Relaxed structures: Sr2AlNbO6

In Sr2AlNbO6, one Sr atom in 8 was replaced by Zr or Ta. All runs used one cell of 40 atoms, in which the atoms and the lattice relaxed.

Zr substituting for Sr in Sr2AlNbO6 (Fm-3m), 1 in 8, relaxed in HSE06 (doubtful: the result may have an error that comes from the set-up or the analysis):
40
Lattice="-0.0013 7.7868 -0.0184 7.8042 -0.0013 -0.0246 0.0246 0.0184 -7.7375" pbc="T T T"
Nb 7.824 3.86 -7.753
O 3.864 5.832 -7.642
O 5.853 7.743 -7.641
O 2.02 3.74 -7.346
O 4.242 3.783 -5.945
O 0.085 7.778 -5.869
O 3.648 0.265 -5.784
Sr 6.029 1.876 -5.846
O 7.547 3.892 -5.828
Sr 5.896 5.826 -5.847
Sr 1.908 5.945 -5.842
Zr 2.736 2.389 -5.62
O 1.856 3.744 -4.213
O 3.787 5.912 -4.057
O 5.807 7.715 -4.058
Nb 0.022 0.024 -3.895
O 3.933 1.869 -3.85
O 7.705 1.959 -3.856
Nb 3.918 3.93 -3.896
Al 7.789 3.88 -3.915
O 0.067 5.802 -3.904
Al 3.898 7.773 -3.907
O 1.957 0.054 -3.731
O 5.906 3.931 -3.682
Sr 5.859 1.913 -1.985
O 0.28 3.892 -1.96
Sr 1.9 5.882 -1.985
Sr 5.88 5.85 -2.004
O 4.008 7.725 -1.994
O 7.641 7.742 -1.959
Sr 1.939 1.958 -1.922
O 3.615 3.95 -1.897
O 5.842 3.928 -0.3
O 1.901 7.762 -0.212
O 7.706 1.891 -0.096
Al 3.946 3.922 -0.089
Al 7.799 7.772 -0.06
Nb 3.852 0.001 -0.028
O 3.897 1.984 -0.033
O 0.054 5.829 -0.013

Zr substituting for Sr in Sr2AlNbO6 (Fm-3m), 1 in 8, relaxed in PBEsol (doubtful: the result may have an error that comes from the set-up or the analysis):
40
Lattice="-0.0014 7.7891 -0.0147 7.7785 -0.0014 -0.021 0.021 0.0147 -7.7294" pbc="T T T"
O 3.92 2.013 -7.742
Nb 7.792 3.861 -7.744
O 0.084 5.853 -7.727
O 3.833 5.818 -7.631
O 5.837 7.732 -7.588
O 2.019 3.721 -7.326
O 4.242 3.781 -5.924
O 0.127 0.013 -5.848
O 3.597 0.26 -5.762
Sr 6.007 1.87 -5.831
O 7.504 3.883 -5.809
Sr 5.873 5.816 -5.837
Sr 1.901 5.931 -5.831
Zr 2.726 2.358 -5.657
O 1.855 3.727 -4.227
O 5.782 7.699 -4.085
O 3.762 5.906 -4.042
Nb 0.018 0.021 -3.891
O 3.938 1.874 -3.855
Nb 3.902 3.93 -3.884
Al 7.768 3.878 -3.905
O 0.079 5.797 -3.909
Al 3.882 7.776 -3.892
O 7.66 1.966 -3.825
O 1.96 0.057 -3.685
O 5.88 3.946 -3.654
Sr 5.833 1.913 -1.975
O 0.3 3.908 -1.966
Sr 1.897 5.894 -1.976
Sr 5.853 5.86 -1.991
O 4.032 7.728 -1.996
Sr 1.926 1.961 -1.928
O 3.583 3.942 -1.897
O 7.578 7.731 -1.945
O 5.815 3.942 -0.317
O 1.886 7.778 -0.242
O 7.67 1.89 -0.106
Al 3.929 3.929 -0.082
Al 7.768 7.775 -0.051
Nb 3.834 0.007 -0.019

Zr substituting for Sr in Sr2AlNbO6 (Fm-3m), 1 in 8, relaxed in r2SCAN (doubtful: the result may have an error that comes from the set-up or the analysis):
40
Lattice="-0.0037 7.8054 -0.0168 7.8149 -0.0037 -0.0232 0.0232 0.0167 -7.7539" pbc="T T T"
Nb 7.831 3.866 -7.768
O 3.865 5.832 -7.653
O 5.866 7.756 -7.652
O 2.028 3.745 -7.362
O 4.246 3.783 -5.956
Sr 6.029 1.88 -5.856
Sr 5.898 5.836 -5.86
Sr 1.909 5.955 -5.853
O 0.091 7.8 -5.887
O 3.653 0.268 -5.787
O 7.558 3.898 -5.83
Zr 2.717 2.382 -5.636
O 1.854 3.765 -4.215
O 3.797 5.924 -4.068
O 5.807 7.736 -4.07
Nb 0.021 0.024 -3.906
O 7.721 1.97 -3.863
Nb 3.923 3.938 -3.899
Al 7.8 3.888 -3.921
O 0.059 5.811 -3.912
Al 3.901 7.791 -3.911
O 3.935 1.87 -3.843
O 1.969 0.049 -3.738
O 5.914 3.934 -3.69
Sr 5.863 1.912 -1.986
O 0.276 3.904 -1.972
Sr 1.903 5.896 -1.988
Sr 5.885 5.864 -2.001
O 4.017 7.73 -2.005
O 7.647 7.76 -1.956
Sr 1.938 1.959 -1.926
O 3.619 3.961 -1.898
O 5.841 3.935 -0.298
O 1.895 7.78 -0.215
O 7.718 1.888 -0.095
Al 3.948 3.929 -0.083
Al 7.806 7.788 -0.057
Nb 3.857 0.002 -0.026
O 3.906 1.993 -0.039
O 0.052 5.849 -0.013

Zr substituting for Sr in Sr2AlNbO6 (Fm-3m), 1 in 8, relaxed in r2SCAN+rVV10 (doubtful: the result may have an error that comes from the set-up or the analysis):
40
Lattice="-0.0061 7.7875 -0.0154 7.7894 -0.0061 -0.0227 0.0227 0.0153 -7.7333" pbc="T T T"
Nb 7.804 3.854 -7.747
O 0.074 5.854 -7.743
O 3.848 5.813 -7.631
O 5.848 7.733 -7.625
O 2.023 3.732 -7.341
O 4.231 3.77 -5.938
O 0.099 7.789 -5.872
O 3.637 0.262 -5.77
Sr 6.003 1.874 -5.839
O 7.533 3.886 -5.811
Sr 5.875 5.818 -5.842
Sr 1.901 5.937 -5.836
Zr 2.695 2.366 -5.622
O 1.845 3.758 -4.2
O 3.783 5.909 -4.057
O 5.785 7.716 -4.065
Nb 0.021 0.025 -3.896
Nb 3.906 3.925 -3.889
Al 7.772 3.877 -3.907
O 0.058 5.799 -3.902
Al 3.887 7.771 -3.899
O 3.925 1.863 -3.831
O 7.696 1.966 -3.85
O 1.967 0.052 -3.725
O 5.894 3.924 -3.677
Sr 5.842 1.907 -1.979
O 0.275 3.898 -1.967
Sr 5.862 5.848 -1.994
Sr 1.898 5.882 -1.983
O 4.008 7.707 -2.001
Sr 1.93 1.953 -1.92
O 3.603 3.95 -1.892
O 7.616 7.74 -1.949
O 5.818 3.924 -0.297
O 1.886 7.764 -0.218
O 7.692 1.881 -0.096
Al 3.931 3.917 -0.08
Al 7.778 7.769 -0.055
Nb 3.845 0 -0.026
O 3.895 1.987 -0.04

Ta substituting for Sr in Sr2AlNbO6 (Fm-3m), 1 in 8, spin-polarized, relaxed in HSE06 (doubtful: the result may have an error that comes from the set-up or the analysis):
40
Lattice="0.0581 7.8124 -0.0373 7.7423 0.0581 -0.0161 0.0161 0.0372 -7.7796" pbc="T T T"
Al 7.779 7.887 -7.788
Nb 3.891 0.076 -7.713
O 0.111 5.97 -7.744
O 3.885 5.953 -7.705
O 7.656 1.94 -7.638
O 1.877 0.34 -7.451
O 5.79 4.006 -7.516
Ta 1.785 2.427 -6.818
O 3.543 3.775 -5.89
O 7.602 7.824 -5.854
O 4.072 0.081 -5.775
Sr 5.825 2.025 -5.824
O 0.45 3.77 -5.791
Sr 1.978 5.941 -5.831
Sr 5.869 5.951 -5.795
O 5.878 3.961 -4.182
O 3.913 5.892 -3.999
O 2.029 7.796 -3.981
Nb 0.023 0.02 -3.892
Al 0.074 3.874 -3.919
Nb 3.879 3.897 -3.924
O 0.07 5.798 -3.912
Al 3.94 7.842 -3.922
O 3.97 1.95 -3.755
O 7.7 2.012 -3.847
O 5.837 7.804 -3.729
O 1.97 3.933 -3.615
Sr 1.969 1.905 -2.16
Sr 5.83 1.97 -1.964
O 7.611 3.897 -2.009
Sr 1.988 5.882 -2.009
Sr 5.89 5.919 -2.015
O 4.167 4.029 -1.94
O 0.199 7.806 -1.897
O 3.757 7.777 -1.944
O 2.105 4.047 -0.206
O 5.787 0.078 -0.122
Al 3.972 4.01 -0.054
Nb 7.77 3.981 -0.075
O 3.735 2.069 -0.034

Ta substituting for Sr in Sr2AlNbO6 (Fm-3m), 1 in 8, spin-polarized, relaxed in PBEsol (doubtful: the result may have an error that comes from the set-up or the analysis):
40
Lattice="0.0643 7.8094 -0.045 7.7335 0.0643 -0.0125 0.0125 0.045 -7.7619" pbc="T T T"
Al 7.77 7.901 -7.769
Nb 3.873 0.101 -7.688
O 0.127 5.972 -7.749
O 3.883 5.953 -7.662
O 7.639 1.958 -7.593
O 5.786 4.01 -7.476
O 1.862 0.364 -7.406
Ta 1.806 2.442 -6.8
O 3.495 3.731 -5.892
O 7.57 7.814 -5.854
O 4.093 0.115 -5.751
Sr 5.825 2.029 -5.804
O 0.486 3.778 -5.779
Sr 1.976 5.941 -5.827
Sr 5.86 5.968 -5.792
O 5.875 3.978 -4.211
O 3.903 5.9 -4.027
O 2.036 7.807 -4.004
Al 0.072 3.876 -3.915
Nb 3.883 3.905 -3.911
O 0.078 5.794 -3.901
Nb 0.083 7.827 -3.925
Al 3.939 7.845 -3.911
O 7.677 2.028 -3.845
O 3.976 1.952 -3.72
O 5.83 7.799 -3.696
O 1.964 3.932 -3.587
Sr 1.961 1.907 -2.163
O 7.569 3.9 -2.013
Sr 1.987 5.883 -2.007
Sr 5.891 5.935 -1.999
O 3.731 7.752 -1.952
Sr 5.823 1.971 -1.948
O 4.193 4.062 -1.938
O 0.231 7.818 -1.893
O 2.106 4.045 -0.231
O 5.79 0.076 -0.146
O 3.735 2.081 -0.082
Al 3.974 4.018 -0.055
Nb 7.764 3.981 -0.077

Ta substituting for Sr in Sr2AlNbO6 (Fm-3m), 1 in 8, spin-polarized, relaxed in r2SCAN (doubtful: the result may have an error that comes from the set-up or the analysis):
40
Lattice="0.058 7.8307 -0.0373 7.7577 0.058 -0.0146 0.0146 0.0373 -7.7915" pbc="T T T"
O 0.118 5.984 -7.76
Al 7.792 7.905 -7.798
Nb 3.894 0.079 -7.722
O 7.666 1.941 -7.65
O 3.892 5.957 -7.713
O 1.872 0.34 -7.461
O 5.799 4.013 -7.523
Ta 1.792 2.429 -6.819
O 3.542 3.779 -5.908
O 7.614 7.84 -5.871
O 4.082 0.082 -5.776
Sr 5.834 2.026 -5.828
O 0.451 3.783 -5.796
Sr 1.983 5.956 -5.839
Sr 5.879 5.967 -5.806
O 5.895 3.973 -4.193
O 3.92 5.912 -4.006
O 2.04 7.819 -3.992
Nb 0.023 0.021 -3.898
O 7.712 2.025 -3.854
Al 0.071 3.885 -3.926
Nb 3.886 3.906 -3.928
O 0.07 5.808 -3.917
Al 3.947 7.862 -3.924
O 3.979 1.949 -3.758
O 5.843 7.824 -3.732
O 1.965 3.943 -3.618
Sr 1.97 1.914 -2.157
Sr 5.839 1.972 -1.959
O 7.616 3.907 -2.015
Sr 1.992 5.897 -2.008
Sr 5.898 5.936 -2.014
O 3.763 7.792 -1.954
O 4.179 4.039 -1.936
O 0.204 7.827 -1.894
O 2.112 4.049 -0.217
O 5.808 0.068 -0.124
Al 3.979 4.02 -0.052
Nb 7.784 3.99 -0.073
O 3.748 2.079 -0.039

Ta substituting for Sr in Sr2AlNbO6 (Fm-3m), 1 in 8, spin-polarized, relaxed in r2SCAN+rVV10 (doubtful: the result may have an error that comes from the set-up or the analysis):
40
Lattice="0.0566 7.8124 -0.0353 7.7362 0.0567 -0.0144 0.0145 0.0353 -7.7656" pbc="T T T"
Al 7.769 7.883 -7.771
Nb 3.883 0.076 -7.697
O 3.875 5.935 -7.685
O 0.122 5.966 -7.729
O 7.64 1.934 -7.635
O 5.782 4.003 -7.493
O 1.865 0.334 -7.432
Ta 1.788 2.415 -6.785
O 3.527 3.765 -5.892
O 7.587 7.827 -5.854
O 4.075 0.08 -5.755
Sr 5.817 2.019 -5.807
O 0.448 3.77 -5.773
Sr 1.976 5.94 -5.816
Sr 5.862 5.953 -5.787
O 5.878 3.965 -4.181
O 3.908 5.9 -3.992
O 2.035 7.805 -3.986
Nb 0.024 0.023 -3.885
Al 0.068 3.877 -3.909
Nb 3.876 3.896 -3.912
O 0.069 5.796 -3.907
Al 3.934 7.843 -3.907
O 7.689 2.023 -3.838
O 3.968 1.943 -3.745
O 5.826 7.805 -3.713
O 1.957 3.936 -3.603
Sr 1.962 1.912 -2.143
O 7.59 3.902 -2.01
Sr 1.985 5.882 -1.997
Sr 5.881 5.921 -2.003
Sr 5.824 1.967 -1.948
O 4.17 4.028 -1.928
O 0.21 7.805 -1.885
O 3.747 7.772 -1.949
O 2.104 4.028 -0.224
O 5.795 0.056 -0.131
Nb 7.762 3.979 -0.069
O 3.747 2.071 -0.042
Al 3.966 4.008 -0.049
